Relaxed structures from a DFT study of interstitial H in amorphous In-Zn oxide (In:Zn = 5:1)

They can include metastable forms and reference structures, such as a clean host or a free molecule. Learned potentials proposed many of the starting structures, and made any amorphous part.

A periodic cell (HIn60O102Zn12, charge +1), relaxed in r2SCAN:
175
Lattice="13.2377 0 0 0 13.2377 0 0 0 13.2377" pbc="T T T"
O 12.022 4.265 0.148
H 3.688 7.674 0.144
In 3.156 12.874 0.067
O 9.389 1.044 0.317
O 11.303 7.297 0.315
In 6.067 8.202 0.34
O 12.243 0.846 0.449
In 2.596 4.705 0.395
O 0.6 9.415 0.364
O 4.93 11.878 0.408
O 3.677 8.526 0.649
O 6.723 1.824 0.728
In 12.98 6.095 0.706
In 7.575 13.189 0.798
O 3.607 1.37 1.018
In 13.057 2.643 1.02
In 9.08 7.102 1.027
In 11.739 9.346 1.058
O 9.136 11.636 1.126
Zn 0.83 11.268 1.163
O 4.362 3.899 1.315
O 7.598 4.393 1.323
In 10.76 13.034 1.368
O 1.787 6.287 1.6
O 1.584 3.481 1.849
In 5.721 5.404 1.752
O 6.246 9.586 1.849
O 12.183 11.39 1.798
O 9.477 8.966 2.028
O 7.139 7.037 2.143
O 2.575 11.723 2.094
In 4.748 11.095 2.323
In 2.818 7.94 2.518
O 6.759 12.077 2.5
In 7.243 2.817 2.646
In 3.529 2.455 2.738
In 8.144 10.5 2.688
O 11.99 2.77 2.804
O 12.677 5.788 2.826
O 9.786 6.249 2.815
O 8.128 0.966 3.13
O 4.409 6.652 3.054
O 12.06 9.054 3.097
In 10.937 4.548 3.203
O 11.109 0.152 3.393
In 1.321 4.76 3.473
In 5.862 8.259 3.503
O 5.459 1.921 3.597
O 4.107 9.422 3.642
O 9.072 3.554 3.729
O 6.332 4.57 3.7
O 1.536 8.844 3.821
O 2.12 1.352 3.931
In 8.02 5.776 3.889
In 10.206 8.479 3.925
In 11.867 11.388 3.933
In 13.009 1.446 4.102
In 13.181 7.553 4.09
In 2.467 12.52 4.055
In 6.457 0.139 4.151
In 9.77 1.565 4.224
O 3.293 4.033 4.242
O 9.758 10.662 4.241
O 4.647 12.193 4.199
O 0.262 12.717 4.544
O 7.036 9.739 4.598
O 1.325 6.232 4.864
O 0.572 3.327 4.959
In 4.64 5.615 4.983
O 6.37 6.943 5.06
O 9.002 7.272 5.154
O 10.948 4.907 5.258
Zn 5.425 2.674 5.409
O 11.47 2.052 5.477
O 11.66 7.987 5.454
In 2.795 9.324 5.476
Zn 5.601 10.958 5.454
O 2.224 11.325 5.719
In 2.391 2.683 5.798
O 9.455 0.262 5.914
O 7.233 2.062 5.955
O 7.025 12.303 5.973
O 11.992 11.048 6.072
In 9.127 11.426 6.136
O 3.6 7.181 6.237
In 7.511 8.354 6.177
O 4.092 1.635 6.331
In 12.343 3.862 6.317
O 5.568 4.354 6.452
In 10.503 6.463 6.468
O 4.627 9.909 6.694
In 0.544 12.228 6.711
O 1.1 8.493 6.838
In 1.718 6.201 6.908
In 7.79 3.735 7.016
O 8.996 9.562 7.046
O 1.356 1.103 7.128
In 12.334 9.275 7.06
In 10.731 1.256 7.246
O 2.638 4.319 7.152
O 12.843 5.635 7.246
In 7.722 0.614 7.378
O 8.801 5.487 7.399
Zn 4.801 8.028 7.496
Zn 3.251 0.737 7.785
O 11.165 7.68 8.03
O 6.659 7.801 7.98
O 12.212 0.069 8.086
O 9.119 2.33 8.111
O 11.851 2.913 8.14
In 4.45 3.969 8.249
O 1.017 10.919 8.316
O 9.103 12.334 8.251
Zn 4.517 10.816 8.475
In 0.245 1.805 8.837
O 6.737 4.065 8.848
In 1.824 8.922 8.78
In 7.445 6.082 8.919
In 9.707 8.979 8.909
O 3.496 12.442 8.898
O 1.345 6.799 9.029
O 3.885 8.92 9.043
O 11.433 10.146 9.018
In 12.486 6.376 9.142
O 3.923 2.146 9.174
O 6.85 0.841 9.351
In 11.088 12.186 9.441
Zn 10.44 3.189 9.636
O 4.13 5.482 9.662
O 5.856 11.557 9.763
Zn 4.921 0.375 9.851
O 1.125 3.6 9.898
O 9.033 7.247 9.962
In 7.859 12.201 10.046
Zn 7.242 2.631 10.099
In 1.737 11.787 10.143
O 1.345 0.665 10.211
O 11.4 4.931 10.318
O 8.562 10.077 10.353
O 6.298 6.698 10.55
Zn 4.551 7.738 10.487
In 2.264 5.625 10.56
O 1.114 9.591 10.605
O 12.012 7.683 10.722
O 11.77 1.896 10.792
O 12.717 11.92 10.772
In 2.618 2.287 10.893
In 7.484 8.357 10.937
O 9.022 2.839 11.041
In 12.353 9.769 11.005
O 9.753 12.656 10.98
Zn 5.267 5.185 11.43
In 12.868 3.767 11.46
In 10.521 6.519 11.533
O 2.974 7.397 11.542
O 4.146 0.871 11.64
O 3.209 10.996 11.557
O 6.321 3.516 11.692
O 5.628 9.078 11.687
Zn 10.053 1.229 11.766
In 5.319 11.133 11.758
In 13.169 0.449 11.895
O 3.515 3.969 11.906
O 7.322 11.953 12.189
O 0.973 5.385 12.252
In 2.255 9.22 12.317
O 0.969 2.341 12.432
O 10.965 10.024 12.487
In 9.034 10.676 12.47
O 8.993 5.753 12.62
In 8.181 3.761 12.736
O 1.257 12.369 12.832
O 8.145 8.616 12.902
In 4.977 2.394 12.999
O 5.26 6.318 13.16

A periodic cell (HIn60O102Zn12, charge +1), relaxed in HSE06:
175
Lattice="13.2377 0 0 0 13.2377 0 0 0 13.2377" pbc="T T T"
O 12.043 4.218 0.134
H 3.684 7.664 0.125
In 3.155 12.927 0.097
O 9.442 0.979 0.329
O 11.331 7.277 0.274
In 6.066 8.195 0.349
In 2.579 4.672 0.408
O 0.662 9.446 0.393
O 4.841 11.809 0.389
O 12.325 0.768 0.49
O 3.657 8.504 0.64
In 12.961 6.036 0.721
O 6.713 1.776 0.75
In 7.623 13.182 0.803
In 13.069 2.608 1.014
In 9.096 7.117 1.041
In 11.839 9.322 1.013
O 3.647 1.382 1.056
Zn 0.848 11.301 1.168
O 9.152 11.607 1.151
O 4.36 3.907 1.329
O 7.568 4.367 1.292
In 10.797 12.986 1.367
O 1.768 6.256 1.601
In 5.718 5.403 1.747
O 6.216 9.577 1.85
O 1.586 3.457 1.855
O 12.207 11.347 1.889
O 7.12 7.036 2.124
O 9.386 8.945 2.089
O 2.561 11.778 2.113
In 4.718 11.083 2.315
In 2.81 7.909 2.497
O 6.74 12.064 2.466
In 7.263 2.807 2.631
In 8.114 10.498 2.697
In 3.558 2.472 2.765
O 12.047 2.773 2.802
O 12.67 5.706 2.817
O 9.757 6.162 2.767
O 12.039 8.839 2.976
O 8.103 0.943 3.144
O 4.407 6.65 3.051
In 10.922 4.5 3.216
O 11.086 0.172 3.383
In 1.307 4.72 3.48
In 5.837 8.267 3.491
O 5.48 1.94 3.626
O 4.083 9.419 3.622
O 9.097 3.483 3.694
O 6.362 4.574 3.686
In 8.001 5.818 3.847
O 1.534 8.754 3.829
In 10.222 8.541 3.929
O 2.162 1.378 3.959
In 11.85 11.5 3.993
In 6.425 0.125 4.107
In 13.006 1.491 4.134
In 13.162 7.48 4.059
In 2.462 12.557 4.059
In 9.736 1.53 4.242
O 3.289 4.05 4.247
O 4.636 12.191 4.176
O 9.774 10.688 4.273
O 7.02 9.749 4.599
O 0.257 12.795 4.579
O 1.248 6.163 4.893
O 0.577 3.313 5.005
In 4.647 5.619 4.979
O 6.371 6.955 5.021
O 9.011 7.292 5.106
O 10.95 4.918 5.26
Zn 5.468 2.683 5.442
O 11.665 7.996 5.425
O 11.438 2.089 5.468
In 2.769 9.321 5.452
Zn 5.575 10.967 5.452
O 2.194 11.314 5.665
In 2.41 2.701 5.808
O 9.473 0.246 5.94
O 7.269 2.091 6.018
O 7 12.338 5.952
In 7.517 8.34 6.146
O 12.1 11.028 6.054
In 9.024 11.427 6.138
O 3.576 7.177 6.207
In 12.341 3.89 6.327
O 4.106 1.689 6.367
In 10.486 6.483 6.434
O 5.555 4.382 6.465
O 4.582 9.932 6.683
In 0.584 12.225 6.73
In 1.708 6.207 6.912
O 1.101 8.508 6.871
In 12.334 9.251 7.021
O 8.965 9.561 7.042
O 1.372 1.091 7.148
In 7.826 3.743 7.061
In 10.748 1.284 7.233
O 2.622 4.33 7.164
O 12.832 5.65 7.26
In 7.734 0.621 7.403
O 8.787 5.518 7.372
Zn 4.771 8.053 7.462
Zn 3.263 0.772 7.812
O 6.63 7.786 7.912
O 11.148 7.698 7.99
O 12.195 0.082 8.079
O 9.159 2.334 8.138
O 11.889 2.913 8.135
In 4.431 3.976 8.24
O 9.031 12.3 8.24
O 1.098 10.958 8.342
Zn 4.504 10.822 8.496
In 0.265 1.801 8.835
In 1.815 8.934 8.805
O 6.762 4.092 8.856
In 7.424 6.115 8.886
In 9.704 8.99 8.896
O 3.538 12.477 8.914
O 1.327 6.801 9.039
O 3.872 8.916 9.027
O 11.414 10.177 8.98
In 12.469 6.409 9.131
O 3.935 2.172 9.198
O 6.861 0.844 9.367
In 11.071 12.209 9.419
Zn 10.473 3.187 9.656
O 4.111 5.444 9.684
O 5.874 11.542 9.792
Zn 4.934 0.392 9.875
O 1.133 3.579 9.91
O 9.018 7.255 9.93
Zn 7.248 2.643 10.107
In 7.859 12.18 10.069
O 1.351 0.669 10.215
In 1.766 11.804 10.161
O 11.429 4.958 10.33
O 8.591 10.056 10.386
O 6.291 6.723 10.519
Zn 4.559 7.782 10.497
In 2.258 5.645 10.567
O 1.062 9.573 10.612
O 11.936 7.74 10.662
O 11.774 1.915 10.819
O 12.692 11.944 10.758
In 2.626 2.296 10.902
O 9.74 12.704 10.923
In 7.507 8.336 10.961
In 12.312 9.812 10.957
O 9.024 2.874 11.066
Zn 5.251 5.191 11.419
In 12.89 3.76 11.458
In 10.53 6.533 11.519
O 2.973 7.41 11.524
O 3.226 10.916 11.461
O 4.146 0.892 11.668
O 6.319 3.526 11.701
O 5.663 9.074 11.705
Zn 10.035 1.244 11.767
In 5.314 11.114 11.761
In 13.181 0.443 11.891
O 3.513 3.949 11.942
O 7.337 11.921 12.222
O 0.978 5.376 12.252
In 2.247 9.223 12.296
O 0.974 2.322 12.435
O 10.993 10.059 12.511
In 9.027 10.628 12.515
O 8.992 5.812 12.606
In 8.168 3.864 12.69
O 1.308 12.351 12.781
O 8.155 8.61 12.917
In 4.996 2.405 13.022
O 5.283 6.322 13.156

A periodic cell (HIn60O102Zn12, charge +1), relaxed in r2SCAN:
175
Lattice="13.2377 0 0 0 13.2377 0 0 0 13.2377" pbc="T T T"
In 3.164 12.868 0.04
O 12.029 4.239 0.153
O 9.396 1.035 0.291
O 11.313 7.303 0.296
In 5.699 8.244 0.315
In 2.739 4.926 0.389
O 4.97 11.931 0.4
O 0.666 9.43 0.522
O 12.385 0.777 0.554
O 6.712 1.792 0.717
In 12.984 6.077 0.685
In 7.56 13.156 0.787
O 3.713 9.053 0.859
O 3.537 1.395 0.971
In 13.161 2.652 1.007
In 8.982 7.091 1.028
In 11.543 9.362 1.082
O 9.158 11.618 1.107
Zn 0.726 11.527 1.163
O 4.407 3.896 1.306
O 7.625 4.365 1.31
H 0.92 9.122 1.407
In 10.755 13.069 1.361
O 1.792 6.449 1.518
O 1.653 3.609 1.788
In 5.779 5.383 1.778
O 12.133 11.38 1.797
O 6.276 9.506 1.858
O 9.499 8.953 2.018
O 2.497 11.782 2.054
O 7.188 6.964 2.246
In 4.654 10.945 2.215
In 2.946 7.959 2.491
O 6.749 12.012 2.453
In 7.24 2.781 2.623
In 3.514 2.477 2.699
In 8.141 10.475 2.663
O 12.097 2.801 2.786
O 12.716 5.776 2.804
O 9.822 6.243 2.791
O 8.101 0.924 3.114
O 4.453 6.62 3.052
O 12.075 9.023 3.059
In 10.965 4.529 3.158
O 11.089 0.167 3.391
In 1.308 4.727 3.499
In 5.931 8.217 3.532
O 5.434 1.894 3.567
O 9.104 3.519 3.664
O 6.369 4.512 3.723
O 1.572 8.839 3.748
O 4.181 9.384 3.759
O 2.112 1.365 3.901
In 8.069 5.716 3.901
In 10.225 8.437 3.921
In 13.22 7.545 4.045
In 11.847 11.41 3.954
In 2.461 12.527 4.037
In 6.387 0.078 4.067
In 12.996 1.436 4.099
O 4.606 12.124 4.094
In 9.717 1.539 4.243
O 3.297 4.026 4.24
O 9.773 10.634 4.234
O 0.261 12.714 4.531
O 7.087 9.718 4.625
O 1.329 6.222 4.867
O 0.575 3.308 4.984
In 4.64 5.597 4.999
O 6.377 6.897 5.101
O 10.937 4.882 5.227
O 9.014 7.244 5.151
Zn 5.448 2.648 5.382
O 11.691 7.946 5.425
Zn 5.547 10.895 5.368
O 11.444 2.044 5.463
In 2.78 9.302 5.485
O 2.226 11.317 5.71
In 2.408 2.663 5.787
O 9.444 0.217 5.906
O 7.275 2.081 5.923
O 6.964 12.302 5.925
O 12.069 11.009 6.06
In 9.002 11.385 6.089
O 3.593 7.159 6.238
In 7.518 8.299 6.204
O 4.108 1.601 6.305
In 12.324 3.845 6.31
O 5.559 4.318 6.452
In 10.519 6.433 6.455
O 4.622 9.908 6.7
In 0.568 12.19 6.731
In 1.71 6.199 6.914
O 1.115 8.492 6.867
In 7.783 3.734 7.028
In 12.328 9.23 7.037
O 8.986 9.537 7.042
O 1.369 1.075 7.111
O 2.623 4.307 7.144
In 10.721 1.233 7.23
O 12.818 5.625 7.237
In 7.698 0.604 7.34
O 8.805 5.483 7.408
Zn 4.788 8.031 7.487
Zn 3.264 0.725 7.775
O 11.142 7.669 8.016
O 6.638 7.773 8.003
O 12.214 0.055 8.061
O 9.123 2.314 8.103
O 11.852 2.89 8.137
In 4.437 3.975 8.242
O 9.056 12.299 8.213
O 1.03 10.9 8.393
Zn 4.5 10.816 8.466
In 0.266 1.798 8.806
O 6.73 4.065 8.853
In 7.451 6.072 8.943
In 1.795 8.918 8.86
In 9.679 8.963 8.913
O 3.487 12.444 8.905
O 1.313 6.796 9.036
O 3.862 8.913 9.036
O 11.413 10.136 8.985
In 12.46 6.361 9.136
O 3.904 2.157 9.165
O 6.834 0.841 9.317
In 11.068 12.178 9.399
Zn 10.434 3.178 9.622
O 4.116 5.516 9.624
O 5.853 11.56 9.741
Zn 4.913 0.375 9.836
O 1.114 3.602 9.886
O 9.023 7.237 9.982
In 7.85 12.181 10.009
Zn 7.218 2.615 10.088
O 1.329 0.668 10.201
In 1.744 11.793 10.211
O 11.385 4.929 10.324
Zn 4.555 7.669 10.402
O 8.537 10.043 10.365
In 2.249 5.612 10.55
O 6.302 6.652 10.594
O 11.991 7.696 10.693
O 11.739 1.895 10.817
O 1.14 9.572 10.76
O 12.678 11.923 10.755
In 2.607 2.295 10.898
In 12.342 9.776 10.936
O 9.735 12.66 10.927
O 9.001 2.84 11.018
In 7.48 8.305 11.024
Zn 5.241 5.162 11.43
In 12.863 3.77 11.457
O 3.013 7.365 11.53
O 4.143 0.882 11.621
In 10.526 6.527 11.551
O 5.586 9.08 11.635
O 3.257 11.018 11.558
Zn 10.005 1.219 11.722
O 6.309 3.502 11.689
In 5.351 11.154 11.745
In 13.125 0.462 11.875
O 3.503 4.011 11.891
O 0.967 5.39 12.241
O 7.337 11.96 12.165
O 0.956 2.32 12.394
In 2.466 9.183 12.375
O 10.984 10.045 12.458
In 9.016 10.65 12.454
O 8.969 5.765 12.604
In 8.177 3.767 12.708
O 1.267 12.347 12.726
In 4.967 2.387 12.998
O 8.095 8.64 12.957
O 5.159 6.271 13.218

A periodic cell (HIn60O102Zn12, charge +1), relaxed in HSE06:
175
Lattice="13.2377 0 0 0 13.2377 0 0 0 13.2377" pbc="T T T"
O 12.066 4.21 0.143
In 3.144 12.896 0.068
O 9.422 0.979 0.301
O 11.337 7.287 0.254
In 5.437 8.199 0.311
In 2.723 4.87 0.416
O 4.88 11.862 0.391
O 0.636 9.457 0.496
O 12.399 0.739 0.554
In 12.974 6.046 0.702
O 6.669 1.715 0.765
In 7.598 13.137 0.777
O 3.566 9.03 0.873
O 3.555 1.391 1.005
In 13.165 2.621 1.003
In 8.993 7.111 1.033
In 11.529 9.346 1.07
O 9.175 11.597 1.109
Zn 0.711 11.514 1.193
O 4.41 3.878 1.324
O 7.594 4.31 1.271
H 0.898 9.078 1.343
In 10.775 13.035 1.373
O 1.78 6.411 1.521
O 1.655 3.573 1.803
In 5.787 5.358 1.766
O 6.207 9.452 1.772
O 12.132 11.347 1.912
O 9.478 8.946 2.081
O 2.477 11.796 2.088
O 7.182 6.944 2.207
In 4.613 10.921 2.217
O 6.741 11.972 2.413
In 2.899 7.91 2.53
In 7.25 2.755 2.611
In 8.115 10.446 2.618
In 3.542 2.472 2.727
O 9.796 6.148 2.721
O 12.152 2.812 2.792
O 12.718 5.707 2.801
O 12.072 8.807 2.949
O 4.453 6.611 3.026
O 8.086 0.9 3.136
In 10.957 4.494 3.171
O 11.072 0.214 3.39
In 1.288 4.677 3.509
In 5.921 8.204 3.48
O 5.453 1.888 3.6
O 9.118 3.474 3.651
O 6.396 4.506 3.702
O 4.167 9.362 3.735
In 8.069 5.731 3.85
O 1.557 8.772 3.802
O 2.146 1.381 3.932
In 6.373 0.047 4.017
In 13.199 7.471 4.045
In 10.258 8.529 3.959
In 11.818 11.539 4.028
In 2.459 12.555 4.043
In 12.987 1.484 4.141
O 4.603 12.109 4.071
O 3.296 4.035 4.246
In 9.684 1.528 4.271
O 9.794 10.672 4.264
O 7.08 9.702 4.567
O 0.249 12.791 4.581
O 1.278 6.158 4.887
O 0.579 3.296 5.035
In 4.659 5.592 4.986
O 6.389 6.896 5.04
O 9.038 7.259 5.093
O 10.966 4.918 5.225
Zn 5.552 10.886 5.349
Zn 5.484 2.641 5.414
O 11.705 7.979 5.427
O 11.413 2.093 5.466
In 2.766 9.316 5.475
O 2.202 11.321 5.671
In 2.426 2.682 5.8
O 9.467 0.214 5.935
O 6.965 12.316 5.895
O 7.307 2.107 5.982
In 7.528 8.279 6.147
O 12.13 11.011 6.066
In 8.957 11.395 6.099
O 3.581 7.145 6.206
O 4.112 1.643 6.338
In 12.325 3.881 6.329
In 10.507 6.463 6.435
O 5.554 4.335 6.464
O 4.595 9.928 6.677
In 0.595 12.206 6.746
In 1.71 6.201 6.917
O 1.123 8.499 6.896
In 12.345 9.233 7.033
O 8.95 9.537 7.023
O 1.372 1.073 7.143
In 7.804 3.751 7.072
In 10.732 1.276 7.231
O 2.618 4.317 7.159
O 12.821 5.646 7.26
In 7.714 0.609 7.354
O 8.793 5.517 7.379
Zn 4.771 8.048 7.441
Zn 3.263 0.767 7.804
O 6.618 7.75 7.915
O 11.132 7.693 7.991
O 12.189 0.078 8.065
O 9.148 2.328 8.13
O 11.881 2.905 8.139
In 4.424 3.985 8.238
O 9.005 12.284 8.21
O 1.075 10.918 8.385
Zn 4.498 10.825 8.468
In 0.27 1.799 8.824
O 6.754 4.106 8.871
In 7.442 6.121 8.922
In 1.807 8.919 8.867
In 9.663 8.98 8.894
O 3.512 12.467 8.901
O 3.868 8.915 9.01
O 11.39 10.162 8.971
In 12.452 6.398 9.137
O 1.312 6.798 9.055
O 3.921 2.182 9.189
O 6.843 0.839 9.32
In 11.062 12.195 9.39
Zn 10.469 3.188 9.651
O 4.112 5.491 9.653
O 5.846 11.558 9.772
Zn 4.918 0.384 9.858
O 1.118 3.575 9.9
O 9.014 7.25 9.95
In 7.836 12.159 10.012
Zn 7.231 2.622 10.085
O 1.344 0.67 10.21
In 1.767 11.81 10.184
O 11.415 4.963 10.346
Zn 4.592 7.727 10.399
O 8.534 10.037 10.357
In 2.265 5.662 10.582
O 6.309 6.691 10.587
O 11.939 7.75 10.653
O 1.103 9.566 10.728
O 12.688 11.95 10.724
O 11.749 1.903 10.834
In 2.614 2.306 10.906
In 12.327 9.813 10.916
O 9.726 12.658 10.907
O 9.01 2.853 11.037
In 7.542 8.274 11.12
Zn 5.232 5.145 11.398
In 12.892 3.772 11.459
In 10.527 6.563 11.545
O 3.039 7.432 11.513
O 3.255 10.97 11.488
O 4.134 0.892 11.645
Zn 10.007 1.221 11.733
O 6.309 3.494 11.699
O 5.655 9.079 11.697
In 5.346 11.14 11.758
In 13.146 0.45 11.878
O 3.496 3.993 11.92
O 0.986 5.396 12.243
O 7.34 11.945 12.177
In 2.393 9.218 12.349
O 0.959 2.301 12.402
In 9.078 10.689 12.418
O 11.073 10.167 12.494
O 8.952 5.814 12.578
In 8.176 3.856 12.654
O 1.278 12.328 12.745
O 8.402 8.675 12.902
In 4.978 2.377 13.021
O 5.115 6.22 13.213

A periodic cell (HIn60O102Zn12, charge -1), relaxed in r2SCAN:
175
Lattice="13.2377 0 0 0 13.2377 0 0 0 13.2377" pbc="T T T"
O 12.011 4.259 0.149
In 3.218 12.872 0.052
O 9.391 0.994 0.3
O 11.239 7.293 0.335
In 5.696 8.266 0.301
In 2.733 4.793 0.374
O 5.06 11.988 0.407
O 12.298 0.859 0.484
O 6.709 1.762 0.738
In 12.931 6.092 0.755
O 3.71 9.081 0.839
In 7.556 13.13 0.815
O 3.518 1.422 0.971
In 13.125 2.677 1.024
H 2.977 6.366 1.016
In 11.76 9.333 1.043
Zn 0.781 11.377 1.012
In 8.985 7.095 1.053
O 9.139 11.608 1.155
O 4.484 3.842 1.331
O 7.63 4.369 1.325
In 10.775 13.027 1.345
O 12.192 11.415 1.746
O 1.613 3.669 1.822
In 5.749 5.42 1.774
O 0.939 7.387 1.808
O 6.282 9.509 1.851
O 9.484 8.933 2.048
O 2.533 11.741 2.013
In 4.691 10.967 2.209
O 7.179 6.97 2.292
In 2.819 8.089 2.478
O 6.759 11.991 2.509
In 7.225 2.783 2.617
In 3.534 2.47 2.719
In 8.156 10.453 2.712
O 12.071 2.722 2.812
O 9.802 6.212 2.827
O 12.648 5.574 2.872
O 8.088 0.916 3.118
O 4.379 6.693 3.061
O 12.047 9.174 3.107
In 10.902 4.46 3.214
O 11.088 0.103 3.393
In 5.891 8.23 3.531
O 5.442 1.901 3.593
In 1.225 4.645 3.613
O 9.076 3.454 3.679
O 6.34 4.533 3.724
In 0.061 7.593 3.817
O 4.204 9.456 3.764
O 2.102 1.355 3.893
In 8.025 5.755 3.925
In 10.245 8.415 3.915
O 1.603 8.996 3.93
In 11.878 11.332 3.91
In 2.454 12.501 3.996
In 6.398 0.088 4.1
In 12.981 1.372 4.111
O 4.605 12.168 4.086
In 9.727 1.485 4.236
O 3.273 4.006 4.257
O 9.77 10.617 4.275
O 0.277 12.662 4.518
O 7.082 9.717 4.635
O 1.346 6.262 4.817
In 4.612 5.621 4.987
O 0.549 3.243 5.055
O 6.372 6.917 5.109
O 9.03 7.248 5.176
O 10.827 4.763 5.301
O 11.762 7.856 5.344
Zn 5.533 10.9 5.332
Zn 5.445 2.675 5.396
O 11.447 1.966 5.497
In 2.822 9.374 5.542
In 2.413 2.633 5.815
O 2.316 11.417 5.759
O 9.416 0.208 5.91
O 6.955 12.289 5.949
O 7.251 2.07 5.954
O 12.085 10.992 6.055
In 9.021 11.371 6.121
In 7.547 8.325 6.204
O 4.124 1.589 6.312
In 12.28 3.795 6.349
O 3.602 7.148 6.268
O 5.547 4.344 6.45
In 10.563 6.418 6.432
O 4.657 9.914 6.702
In 0.586 12.19 6.727
In 1.69 6.21 6.876
O 1.123 8.497 6.875
In 7.82 3.719 7.03
In 12.333 9.187 6.967
O 1.382 1.087 7.133
O 2.617 4.313 7.131
O 9.031 9.525 7.087
O 12.809 5.594 7.238
In 10.699 1.168 7.271
In 7.683 0.582 7.359
O 8.835 5.47 7.406
Zn 4.817 8.015 7.484
Zn 3.28 0.704 7.781
O 11.173 7.663 7.988
O 6.664 7.782 7.982
O 12.234 0.037 8.082
O 9.118 2.294 8.116
O 11.831 2.854 8.164
In 4.433 3.989 8.238
O 9.078 12.291 8.204
O 1.128 10.975 8.363
Zn 4.554 10.822 8.475
In 0.268 1.802 8.825
O 6.753 4.069 8.844
In 1.832 8.943 8.799
In 7.489 6.083 8.91
O 3.557 12.456 8.937
O 1.337 6.791 9.018
O 3.902 8.927 9.013
In 9.778 8.98 8.97
O 11.529 10.095 9.045
In 12.487 6.39 9.142
O 3.924 2.161 9.153
O 6.865 0.839 9.344
In 11.163 12.106 9.448
Zn 10.464 3.185 9.652
O 4.116 5.482 9.663
O 5.915 11.546 9.743
Zn 4.958 0.397 9.845
O 1.133 3.613 9.894
O 9.064 7.236 9.981
In 7.919 12.162 10.034
Zn 7.264 2.624 10.084
O 1.361 0.688 10.2
In 1.79 11.801 10.225
O 11.408 4.951 10.323
Zn 4.571 7.73 10.42
O 8.572 10.032 10.391
O 6.303 6.681 10.509
In 2.257 5.661 10.581
O 1.253 9.606 10.634
O 12.037 7.71 10.722
O 11.783 1.934 10.821
O 12.748 11.923 10.817
In 2.634 2.299 10.891
O 9.794 12.737 10.871
O 9.036 2.866 11.037
In 7.503 8.286 11.016
In 12.509 9.773 11.192
Zn 5.29 5.177 11.409
In 12.89 3.806 11.469
O 3.038 7.403 11.526
O 4.185 0.89 11.621
In 10.557 6.551 11.57
O 5.62 9.101 11.615
O 3.278 11.049 11.63
O 6.344 3.501 11.676
In 5.371 11.168 11.743
Zn 10.041 1.238 11.754
In 13.158 0.507 11.88
O 3.559 3.947 11.902
O 7.381 11.938 12.172
O 0.971 5.413 12.278
O 0.985 2.376 12.427
In 2.37 9.183 12.406
O 10.91 9.986 12.483
O 8.974 5.794 12.595
In 8.974 10.56 12.552
In 8.183 3.828 12.705
O 1.319 12.468 12.729
In 4.997 2.385 12.998
O 8.053 8.609 12.972
O 5.497 6.272 13.128
O 0.42 9.649 13.215
